Relaxed structures from a DFT study of Al(CH3)3 adsorbed on Al/Ni-terminated NiAl(110) precovered with 5.3 CH3 per nm²

They can include metastable forms and reference structures, such as a clean host or a free molecule. Learned potentials proposed many of the starting structures, and made any amorphous part.

A slab (Al33C8H24Ni32), relaxed in rev-vdW-DF2 with the first 32 atoms held:
97
Lattice="9.9787 0 0 -3.3262 9.408 0 0 0 25" pbc="T T F"
Ni 0 0 6
Al 2.495 0 6
Ni 4.989 0 6
Al 7.484 0 6
Al -0.832 2.352 6
Ni 1.663 2.352 6
Al 4.158 2.352 6
Ni 6.652 2.352 6
Ni -1.663 4.704 6
Al 0.832 4.704 6
Ni 3.326 4.704 6
Al 5.821 4.704 6
Al -2.495 7.056 6
Ni 0 7.056 6
Al 2.495 7.056 6
Ni 4.989 7.056 6
Al 0.832 1.176 8.037
Ni 3.326 1.176 8.037
Al 5.821 1.176 8.037
Ni 8.316 1.176 8.037
Ni 0 3.528 8.037
Al 2.495 3.528 8.037
Ni 4.989 3.528 8.037
Al 7.484 3.528 8.037
Al -0.832 5.88 8.037
Ni 1.663 5.88 8.037
Al 4.158 5.88 8.037
Ni 6.653 5.88 8.037
Ni -1.663 8.232 8.037
Al 0.832 8.232 8.037
Ni 3.326 8.232 8.037
Al 5.821 8.232 8.037
Al 4.163 2.346 9.999
Al 0.854 4.71 10.008
Ni 3.352 4.702 10.03
Al -2.47 7.041 10.003
Ni 0.016 7.042 10.024
Al 2.52 7.052 10.033
Ni 1.688 9.391 10.028
Al 4.175 9.382 9.986
Ni 1.672 2.312 10.103
Al 9.152 2.323 10.1
Ni 6.681 2.355 10.12
Al 5.84 4.682 10.121
Ni 8.309 4.687 10.114
Ni 5.005 7.03 10.062
Ni -3.281 9.406 10.125
Al -0.82 9.401 10.108
Ni 0.046 3.592 11.902
Ni 8.203 1.061 11.956
Al 5.78 1.162 12.026
Ni 3.369 1.253 11.998
Ni 4.878 3.476 12.001
Ni 1.711 5.941 11.989
Ni 6.691 5.974 11.996
Ni -1.691 8.139 11.996
Ni 3.305 8.237 11.982
Al 5.792 8.224 12.034
Al 2.438 3.617 12.06
Al -0.742 5.87 12.105
Al 0.833 8.224 12.087
Al 4.165 5.85 12.177
Al 0.849 1.186 12.339
Al 7.499 3.511 12.304
C 4.65 1.979 13.676
C -1.948 6.726 13.696
C 4.686 9.093 13.661
H 8.082 0.743 13.997
H 4.713 3.033 14.031
H 3.696 1.567 14.067
H 7.06 6.318 14.053
H -1.884 7.772 14.067
H 3.731 8.692 14.05
H 5.435 1.442 14.247
H 5.469 8.568 14.246
C 7.553 3.476 14.342
H -1.179 6.176 14.279
C 0.819 1.193 14.378
Al 2.204 6.3 14.57
H 7.295 2.487 14.75
H 8.56 3.721 14.708
H 5.007 6.519 14.7
H 0.637 0.19 14.795
H 1.783 1.536 14.782
H 0.044 1.87 14.769
H 6.843 4.203 14.768
H 0.451 8.305 14.943
H 1.586 3.779 15.052
C 4.136 6.019 15.149
H 4.371 4.944 15.216
H 0.155 4.786 15.321
C 1.447 8.01 15.321
H 2.087 8.905 15.277
C 1.251 4.764 15.41
H 4.081 6.394 16.191
H 1.304 7.787 16.396
H 1.486 4.817 16.491

A slab (Al33C8H24Ni32), relaxed in rev-vdW-DF2 with the first 32 atoms held:
97
Lattice="9.9787 0 0 -3.3262 9.408 0 0 0 25" pbc="T T F"
Ni 0 0 6
Al 2.495 0 6
Ni 4.989 0 6
Al 7.484 0 6
Al -0.832 2.352 6
Ni 1.663 2.352 6
Al 4.158 2.352 6
Ni 6.652 2.352 6
Ni -1.663 4.704 6
Al 0.832 4.704 6
Ni 3.326 4.704 6
Al 5.821 4.704 6
Al -2.495 7.056 6
Ni 0 7.056 6
Al 2.495 7.056 6
Ni 4.989 7.056 6
Al 0.832 1.176 8.037
Ni 3.326 1.176 8.037
Al 5.821 1.176 8.037
Ni 8.316 1.176 8.037
Ni 0 3.528 8.037
Al 2.495 3.528 8.037
Ni 4.989 3.528 8.037
Al 7.484 3.528 8.037
Al -0.832 5.88 8.037
Ni 1.663 5.88 8.037
Al 4.158 5.88 8.037
Ni 6.653 5.88 8.037
Ni -1.663 8.232 8.037
Al 0.832 8.232 8.037
Ni 3.326 8.232 8.037
Al 5.821 8.232 8.037
Al 2.478 0.005 9.99
Al -0.828 2.354 9.995
Al 5.799 4.728 9.98
Ni 8.29 4.712 10.02
Ni -0.015 7.076 10.014
Al 2.475 7.062 9.993
Al 7.457 7.052 10.031
Ni 5.003 0.016 10.109
Al 7.473 0.017 10.137
Ni 6.634 2.342 10.115
Ni 1.66 2.392 10.101
Al 4.161 2.377 10.09
Al 0.823 4.709 10.098
Ni 3.282 4.697 10.122
Ni 4.994 7.106 10.117
Ni 6.622 9.386 10.084
Ni 3.293 1.12 11.895
Ni 5.098 3.623 11.95
Ni 8.438 1.242 11.991
Ni -0.031 3.465 11.996
Al 7.528 3.537 12.016
Al 4.189 5.871 12.028
Ni 6.674 5.851 11.965
Ni 1.688 5.958 11.991
Ni 3.264 8.12 11.975
Ni -1.671 8.182 11.951
Al 0.902 1.098 12.056
Al -0.828 5.887 12.053
Al 0.747 8.237 12.085
Al 5.814 1.182 12.299
Al 2.486 3.515 12.352
Al 5.831 8.263 12.422
C 8.634 2.747 13.687
C 5.334 5.027 13.658
C 1.916 7.378 13.697
H 8.574 1.691 14.03
H 5.266 3.966 13.986
H 6.303 5.417 14.031
H -0.388 3.156 14.073
H 1.854 6.334 14.07
H 2.874 7.801 14.055
C 5.718 1.188 14.341
H 7.846 3.275 14.261
H 4.563 5.547 14.26
H 1.142 7.931 14.27
Al -2.045 8.009 14.327
C 2.526 3.551 14.392
H 4.68 7.673 14.54
C 5.649 8.188 14.595
H 4.717 0.878 14.679
H 6.456 0.5 14.783
H 5.904 2.187 14.764
H 3.255 2.83 14.792
H 1.542 3.286 14.806
H 2.781 4.547 14.785
H -1.785 5.405 15
H 5.465 9.201 14.979
H 1.069 1.119 15.077
C 1.604 0.221 15.427
C -1.481 6.396 15.372
H -0.378 6.377 15.44
H 6.141 7.624 15.417
H 2.672 0.488 15.467
H -1.85 6.482 16.41
H 1.274 0.03 16.465

A slab (Al33C8H24Ni32), relaxed in rev-vdW-DF2 with the first 32 atoms held:
97
Lattice="9.9787 0 0 -3.3262 9.408 0 0 0 25" pbc="T T F"
Ni 0 0 6
Al 2.495 0 6
Ni 4.989 0 6
Al 7.484 0 6
Al -0.832 2.352 6
Ni 1.663 2.352 6
Al 4.158 2.352 6
Ni 6.652 2.352 6
Ni -1.663 4.704 6
Al 0.832 4.704 6
Ni 3.326 4.704 6
Al 5.821 4.704 6
Al -2.495 7.056 6
Ni 0 7.056 6
Al 2.495 7.056 6
Ni 4.989 7.056 6
Al 0.832 1.176 8.037
Ni 3.326 1.176 8.037
Al 5.821 1.176 8.037
Ni 8.316 1.176 8.037
Ni 0 3.528 8.037
Al 2.495 3.528 8.037
Ni 4.989 3.528 8.037
Al 7.484 3.528 8.037
Al -0.832 5.88 8.037
Ni 1.663 5.88 8.037
Al 4.158 5.88 8.037
Ni 6.653 5.88 8.037
Ni -1.663 8.232 8.037
Al 0.832 8.232 8.037
Ni 3.326 8.232 8.037
Al 5.821 8.232 8.037
Al 2.523 0.001 9.997
Ni 1.69 2.35 10.013
Al 4.191 2.347 10.043
Al 0.824 4.706 10.015
Ni 3.322 4.685 10.035
Al 5.835 4.687 10.006
Ni 4.984 7.058 10.024
Ni -3.314 9.403 10.012
Ni 1.684 9.401 10.027
Al 4.166 9.404 9.998
Al -0.819 2.355 10.145
Ni -0.021 7.015 10.137
Al 7.494 7.014 10.095
Al 2.474 7.058 10.064
Ni 6.708 2.375 10.16
Ni -1.656 4.688 10.298
Ni -1.605 8.363 11.912
Ni 8.252 0.973 12.007
Ni 3.314 1.145 11.997
Ni 0.153 3.639 12.011
Ni 5.001 3.559 11.983
Ni 6.511 5.766 11.991
Ni 1.641 5.859 12
Al 4.087 5.909 12.014
Al 5.917 8.173 12.033
Ni 3.351 8.268 11.988
Al 0.837 1.202 12.072
Al 5.734 1.198 12.075
Al 2.561 3.453 12.068
Al 0.874 8.257 12.147
Al 7.596 3.409 12.387
Al -0.94 5.982 12.383
C 1.41 4.328 13.66
C 5.207 5.127 13.663
C 4.725 8.942 13.675
H 5.136 4.075 14.015
H 1.474 5.39 14.002
H 3.753 8.513 14.011
H 8.121 0.544 14.125
H 0.459 3.929 14.073
H 6.164 5.521 14.061
H 2.203 3.797 14.226
H 4.417 5.664 14.232
H 5.497 8.353 14.217
C 7.696 3.109 14.401
C -1.133 6.296 14.387
Al 3.272 0.813 14.69
H 6.947 2.365 14.718
H 8.684 2.723 14.697
H -2.187 6.396 14.684
H -0.638 7.229 14.683
H 1.431 7.847 14.698
H -2.364 8.926 14.822
H 0.664 1.274 14.9
H 7.511 4.028 14.975
H -0.694 5.479 14.98
C 1.363 0.471 15.202
C 1.25 8.779 15.259
H 2.232 9.261 15.405
H 5.013 2.611 15.567
H 3.405 3.364 15.647
C 3.94 2.404 15.705
H 1.322 0.429 16.307
H 0.893 8.468 16.26
H 3.829 2.067 16.755

A slab (Al33C8H24Ni32), relaxed in rev-vdW-DF2 with the first 32 atoms held:
97
Lattice="9.9787 0 0 -3.3262 9.408 0 0 0 25" pbc="T T F"
Ni 0 0 6
Al 2.495 0 6
Ni 4.989 0 6
Al 7.484 0 6
Al -0.832 2.352 6
Ni 1.663 2.352 6
Al 4.158 2.352 6
Ni 6.652 2.352 6
Ni -1.663 4.704 6
Al 0.832 4.704 6
Ni 3.326 4.704 6
Al 5.821 4.704 6
Al -2.495 7.056 6
Ni 0 7.056 6
Al 2.495 7.056 6
Ni 4.989 7.056 6
Al 0.832 1.176 8.037
Ni 3.326 1.176 8.037
Al 5.821 1.176 8.037
Ni 8.316 1.176 8.037
Ni 0 3.528 8.037
Al 2.495 3.528 8.037
Ni 4.989 3.528 8.037
Al 7.484 3.528 8.037
Al -0.832 5.88 8.037
Ni 1.663 5.88 8.037
Al 4.158 5.88 8.037
Ni 6.653 5.88 8.037
Ni -1.663 8.232 8.037
Al 0.832 8.232 8.037
Ni 3.326 8.232 8.037
Al 5.821 8.232 8.037
Al 2.478 0.023 9.99
Ni 4.973 0.03 10.031
Al 7.447 0.03 10.014
Ni 1.611 2.342 10.034
Al 0.791 4.716 9.989
Ni 3.273 4.72 10.02
Ni -0.02 7.068 10.019
Al 7.468 7.077 10.037
Ni 9.946 0.014 10.105
Al 4.15 2.371 10.056
Al 5.797 4.74 10.085
Al 2.476 7.074 10.053
Ni 4.979 7.106 10.094
Ni 6.634 2.42 10.195
Al 9.106 2.368 10.152
Ni 8.261 4.692 10.168
Ni -1.571 8.32 11.924
Ni 8.236 1.019 12.022
Ni 3.256 1.089 11.989
Al 2.55 3.449 12.004
Ni 0.151 3.621 12.004
Ni 4.939 3.593 12.034
Ni 1.62 5.853 11.957
Ni 6.701 5.96 12.01
Ni 3.309 8.246 11.989
Al 5.721 1.203 12.116
Al -0.833 5.938 12.068
Al 4.083 5.866 12.052
Al 0.841 8.232 12.082
Al 0.792 1.209 12.196
Al 5.867 8.199 12.163
Al 7.501 3.527 12.372
C 0.401 5.051 13.646
C 6.938 0.298 13.676
C 4.235 4.5 13.846
C 6.263 7.163 13.925
H 0.373 3.992 13.996
H 1.354 5.48 14.024
H 6.61 6.102 14.004
H 3.531 8.638 13.993
H 7.909 0.673 14.07
H -0.384 5.559 14.239
H 4.082 5.56 14.162
H 6.17 0.819 14.283
H 3.366 3.987 14.293
C 7.613 3.467 14.407
H 5.13 4.186 14.398
Al 2.624 0.382 14.525
H 5.321 7.208 14.497
H 7.023 7.751 14.454
H 8.5 2.911 14.744
H -0.127 0.608 14.844
H 4.671 2.146 14.82
H 6.734 2.965 14.84
H 7.664 4.474 14.853
H 0.702 2.164 15.1
H -1.108 7.172 15.14
H 0.625 7.586 15.14
C 0.82 1.071 15.159
C -0.388 7.979 15.335
C 4.005 1.533 15.435
H 4.629 0.862 16.052
H 3.485 2.219 16.129
H 0.929 0.833 16.237
H -0.435 8.185 16.422

A slab (Al33C8H24Ni32), relaxed in rev-vdW-DF2 with the first 32 atoms held:
97
Lattice="9.9787 0 0 -3.3262 9.408 0 0 0 25" pbc="T T F"
Ni 0 0 6
Al 2.495 0 6
Ni 4.989 0 6
Al 7.484 0 6
Al -0.832 2.352 6
Ni 1.663 2.352 6
Al 4.158 2.352 6
Ni 6.652 2.352 6
Ni -1.663 4.704 6
Al 0.832 4.704 6
Ni 3.326 4.704 6
Al 5.821 4.704 6
Al -2.495 7.056 6
Ni 0 7.056 6
Al 2.495 7.056 6
Ni 4.989 7.056 6
Al 0.832 1.176 8.037
Ni 3.326 1.176 8.037
Al 5.821 1.176 8.037
Ni 8.316 1.176 8.037
Ni 0 3.528 8.037
Al 2.495 3.528 8.037
Ni 4.989 3.528 8.037
Al 7.484 3.528 8.037
Al -0.832 5.88 8.037
Ni 1.663 5.88 8.037
Al 4.158 5.88 8.037
Ni 6.653 5.88 8.037
Ni -1.663 8.232 8.037
Al 0.832 8.232 8.037
Ni 3.326 8.232 8.037
Al 5.821 8.232 8.037
Al 2.476 0.003 10.039
Ni 1.668 2.349 10.028
Al -0.829 2.351 10.047
Al 4.169 2.351 9.975
Ni 6.668 2.383 10.028
Ni -1.637 4.7 10.027
Al 0.84 4.701 9.975
Al 7.449 7.067 10.008
Al 7.473 0.006 10.118
Ni 3.36 4.743 10.131
Al 5.807 4.729 10.069
Al 2.485 7.05 10.088
Ni -0.002 7.056 10.067
Ni 1.622 9.384 10.079
Ni 6.577 9.38 10.129
Ni 4.96 7.089 10.268
Ni 3.327 1.25 11.947
Ni 4.946 3.458 11.943
Ni 1.537 5.778 11.95
Ni 6.663 5.928 11.947
Al 5.844 1.187 11.988
Al 2.456 3.521 12.005
Ni 0.012 3.624 11.955
Ni -1.709 8.216 11.96
Ni 3.229 8.233 12.038
Al 0.855 1.151 12.05
Ni 8.336 1.341 12.088
Al 7.461 3.583 12.101
Al -0.926 5.939 12.072
Al 0.735 8.229 12.196
Al 4.17 5.847 12.388
Al 5.812 8.309 12.478
C 4.695 2.004 13.62
C 1.27 4.269 13.668
C 1.856 8.148 13.94
H 3.713 1.615 13.97
C 7.997 2.217 13.958
H 4.766 3.053 13.979
H 0.293 3.897 14.04
H 2.971 8.262 13.976
H 1.38 5.293 14.072
H 5.446 1.459 14.223
H 2.025 3.664 14.214
H 7.452 3.144 14.26
H 8.982 2.312 14.435
C 4.223 5.578 14.418
Al -2.049 8.022 14.353
H 7.446 1.412 14.467
H 1.649 7.215 14.48
H 1.47 8.982 14.544
H 4.683 8.158 14.601
H 3.816 4.606 14.731
H 5.273 5.608 14.746
C 5.743 8.436 14.655
H 9.121 0.063 15.009
H 1.511 1.163 15.029
H 7.659 5.479 15.011
H 3.67 6.345 14.98
H -0.638 5.996 15.238
C -1.689 6.322 15.34
C 1.833 0.192 15.446
H 6.088 7.77 15.473
H 2.926 0.24 15.586
H -1.863 6.467 16.422
H 1.387 0.103 16.453

A slab (Al33C8H24Ni32), relaxed in rev-vdW-DF2 with the first 32 atoms held:
97
Lattice="9.9787 0 0 -3.3262 9.408 0 0 0 25" pbc="T T F"
Ni 0 0 6
Al 2.495 0 6
Ni 4.989 0 6
Al 7.484 0 6
Al -0.832 2.352 6
Ni 1.663 2.352 6
Al 4.158 2.352 6
Ni 6.652 2.352 6
Ni -1.663 4.704 6
Al 0.832 4.704 6
Ni 3.326 4.704 6
Al 5.821 4.704 6
Al -2.495 7.056 6
Ni 0 7.056 6
Al 2.495 7.056 6
Ni 4.989 7.056 6
Al 0.832 1.176 8.037
Ni 3.326 1.176 8.037
Al 5.821 1.176 8.037
Ni 8.316 1.176 8.037
Ni 0 3.528 8.037
Al 2.495 3.528 8.037
Ni 4.989 3.528 8.037
Al 7.484 3.528 8.037
Al -0.832 5.88 8.037
Ni 1.663 5.88 8.037
Al 4.158 5.88 8.037
Ni 6.653 5.88 8.037
Ni -1.663 8.232 8.037
Al 0.832 8.232 8.037
Ni 3.326 8.232 8.037
Al 5.821 8.232 8.037
Al 2.515 -0.001 10.006
Ni 5.021 0.001 10.012
Al 4.186 2.346 10.039
Ni 1.679 2.36 10.013
Al 0.826 4.71 10.018
Ni 3.325 4.687 10.038
Al 5.833 4.68 10.008
Ni 4.992 7.047 10.027
Ni -3.322 9.399 10.015
Al 4.165 9.395 10.002
Ni 6.709 2.365 10.149
Al -2.48 7.016 10.102
Ni -0.019 7.02 10.127
Al 2.483 7.062 10.062
Al -0.815 2.353 10.152
Ni 8.318 4.681 10.283
Ni -1.596 8.37 11.945
Ni 8.244 0.973 12.006
Ni 3.317 1.159 11.952
Ni 4.991 3.537 11.985
Ni 0.155 3.665 12.029
Ni 6.505 5.746 11.997
Ni 1.67 5.864 11.992
Al 4.102 5.898 12.027
Al 5.915 8.171 12.028
Ni 3.352 8.258 12.013
Al 0.831 1.202 12.078
Al 5.735 1.193 12.083
Al 2.553 3.462 12.082
Al 0.888 8.258 12.105
Al -0.917 5.977 12.322
Al 7.589 3.414 12.363
C 1.392 4.344 13.705
C 5.262 5.18 13.71
C 4.726 8.928 13.686
H 1.516 5.412 14.002
H 3.754 8.51 14.039
H 8.127 0.537 14.117
H 0.426 4.016 14.142
H 5.185 4.134 14.072
H 6.225 5.584 14.089
H 5.504 8.343 14.224
H 2.168 3.793 14.278
H 4.477 5.741 14.26
C -1.098 6.636 14.251
H -1.505 7.664 14.302
C 7.725 3.142 14.399
H 8.67 2.581 14.525
H 6.878 2.543 14.766
H -1.77 6 14.849
H -0.12 6.666 14.76
H 7.773 4.091 14.95
H 0.917 1.686 15.234
H 0.148 0.21 15.855
C 0.41 1.249 16.113
H 6.957 0.54 16.653
Al 8.854 2.313 16.785
H -0.041 4.679 16.761
H 1.182 1.192 16.902
C 7.222 1.358 17.344
H 6.346 2.022 17.426
C -0.745 4.14 17.417
H -1.648 4.763 17.517
H 7.362 0.896 18.336
H -0.274 4.105 18.415

A slab (Al33C8H24Ni32), relaxed in rev-vdW-DF2 with the first 32 atoms held:
97
Lattice="9.9787 0 0 -3.3262 9.408 0 0 0 27.5" pbc="T T F"
Ni 0 0 6
Al 2.495 0 6
Ni 4.989 0 6
Al 7.484 0 6
Al -0.832 2.352 6
Ni 1.663 2.352 6
Al 4.158 2.352 6
Ni 6.652 2.352 6
Ni -1.663 4.704 6
Al 0.832 4.704 6
Ni 3.326 4.704 6
Al 5.821 4.704 6
Al -2.495 7.056 6
Ni 0 7.056 6
Al 2.495 7.056 6
Ni 4.989 7.056 6
Al 0.832 1.176 8.037
Ni 3.326 1.176 8.037
Al 5.821 1.176 8.037
Ni 8.316 1.176 8.037
Ni 0 3.528 8.037
Al 2.495 3.528 8.037
Ni 4.989 3.528 8.037
Al 7.484 3.528 8.037
Al -0.832 5.88 8.037
Ni 1.663 5.88 8.037
Al 4.158 5.88 8.037
Ni 6.653 5.88 8.037
Ni -1.663 8.232 8.037
Al 0.832 8.232 8.037
Ni 3.326 8.232 8.037
Al 5.821 8.232 8.037
Al 2.496 0.025 10.034
Ni 4.976 0 10.041
Al 7.458 0.001 9.989
Al 4.141 2.355 9.997
Ni 3.322 4.692 9.997
Al -2.491 7.05 10.046
Ni 0 7.067 9.996
Al 2.486 7.06 10.025
Ni 4.98 7.089 10.021
Ni 9.956 0.028 10.112
Ni 1.645 2.342 10.099
Ni 6.647 2.393 10.139
Al 9.127 2.359 10.145
Al 0.8 4.704 10.057
Al 5.826 4.721 10.124
Ni 8.272 4.684 10.212
Ni -1.596 8.298 11.925
Ni 8.207 0.958 11.988
Al 5.809 1.121 12.032
Ni 3.356 1.191 11.992
Ni 4.902 3.414 11.984
Ni 1.697 5.924 11.966
Al 4.15 5.869 12.021
Ni 3.324 8.184 11.967
Ni 0.077 3.58 12.06
Al 2.5 3.607 12.061
Al -0.756 5.932 12.11
Ni 6.697 5.989 12.084
Al 0.816 8.218 12.131
Al 5.879 8.166 12.093
Al 0.82 1.176 12.229
Al 7.456 3.543 12.342
C 6.963 0.314 13.696
C 3.684 2.775 13.702
C 6.19 6.923 13.938
C 0.376 2.226 13.967
H 0.092 3.312 14.013
H 3.525 8.663 14.014
H 7.922 0.676 14.114
H 3.555 1.727 14.054
H 4.668 3.123 14.078
H 6.176 0.866 14.254
H 2.94 3.374 14.265
H 6.15 7.985 14.276
C 7.339 3.681 14.377
H 5.324 6.437 14.412
H 7.114 6.553 14.403
H -0.432 1.704 14.498
H 1.288 2.142 14.575
H 6.394 4.147 14.693
H 8.155 4.327 14.743
H 7.431 2.712 14.889
H -1.255 8.525 15.317
H 1.349 0.372 16.326
C -1.192 9.002 16.31
H 3.103 0.117 16.369
H 7.353 5.566 17.043
H 6.15 6.844 17.176
C 7.043 6.424 17.666
Al -1.476 7.735 17.794
H 6.739 6.017 18.642
H 0.734 7.512 19.08
C -0.292 7.809 19.358
H -0.211 8.835 19.752
H -0.61 7.156 20.184

A slab (Al32C5H15Ni32), relaxed in rev-vdW-DF2 with the first 32 atoms held:
84
Lattice="9.9787 0 0 -3.3262 9.408 0 0 0 25" pbc="T T F"
Ni 0 0 6
Al 2.495 0 6
Ni 4.989 0 6
Al 7.484 0 6
Al -0.832 2.352 6
Ni 1.663 2.352 6
Al 4.158 2.352 6
Ni 6.652 2.352 6
Ni -1.663 4.704 6
Al 0.832 4.704 6
Ni 3.326 4.704 6
Al 5.821 4.704 6
Al -2.495 7.056 6
Ni 0 7.056 6
Al 2.495 7.056 6
Ni 4.989 7.056 6
Al 0.832 1.176 8.037
Ni 3.326 1.176 8.037
Al 5.821 1.176 8.037
Ni 8.316 1.176 8.037
Ni 0 3.528 8.037
Al 2.495 3.528 8.037
Ni 4.989 3.528 8.037
Al 7.484 3.528 8.037
Al -0.832 5.88 8.037
Ni 1.663 5.88 8.037
Al 4.158 5.88 8.037
Ni 6.653 5.88 8.037
Ni -1.663 8.232 8.037
Al 0.832 8.232 8.037
Ni 3.326 8.232 8.037
Al 5.821 8.232 8.037
Ni 9.948 0.012 10.015
Al 9.136 2.358 10.007
Al 5.806 4.735 9.992
Ni 8.291 4.715 10.022
Ni -0.003 7.065 10.017
Al 2.473 7.072 10.008
Ni 4.967 7.08 10.049
Al 7.461 7.062 10.038
Al -0.858 9.398 10.001
Ni 4.993 0.021 10.112
Al 7.459 0.026 10.124
Ni 1.651 2.388 10.104
Al 4.148 2.381 10.12
Ni 6.615 2.356 10.126
Al 0.821 4.709 10.106
Ni 3.285 4.705 10.129
Ni 3.256 1.076 11.905
Ni 8.407 1.239 12.016
Ni -0.043 3.461 11.996
Al 7.521 3.553 12.03
Ni 5.105 3.667 11.97
Al 4.19 5.897 12.041
Ni 6.676 5.893 11.995
Ni 1.698 5.957 12
Ni 3.283 8.142 12.009
Ni -1.693 8.2 11.959
Al 0.869 1.092 12.067
Al -0.835 5.892 12.071
Al 0.753 8.232 12.106
Al 5.806 8.271 12.117
Al 5.784 1.2 12.31
Al 2.479 3.503 12.335
C 8.639 2.766 13.702
C 5.285 5.07 13.705
C 1.972 7.372 13.704
H 8.579 1.718 14.071
H -0.375 3.18 14.063
H 5.235 4.02 14.058
H 6.248 5.495 14.058
H 1.902 6.319 14.056
H 2.949 7.768 14.06
H 7.86 3.317 14.268
H 4.502 5.603 14.284
H 1.205 7.922 14.289
C 5.706 1.199 14.352
C 2.513 3.36 14.371
H 4.717 0.865 14.704
H 1.628 2.81 14.729
H 3.398 2.811 14.726
H 6.469 0.523 14.769
H 5.882 2.199 14.779
H 2.506 4.35 14.856
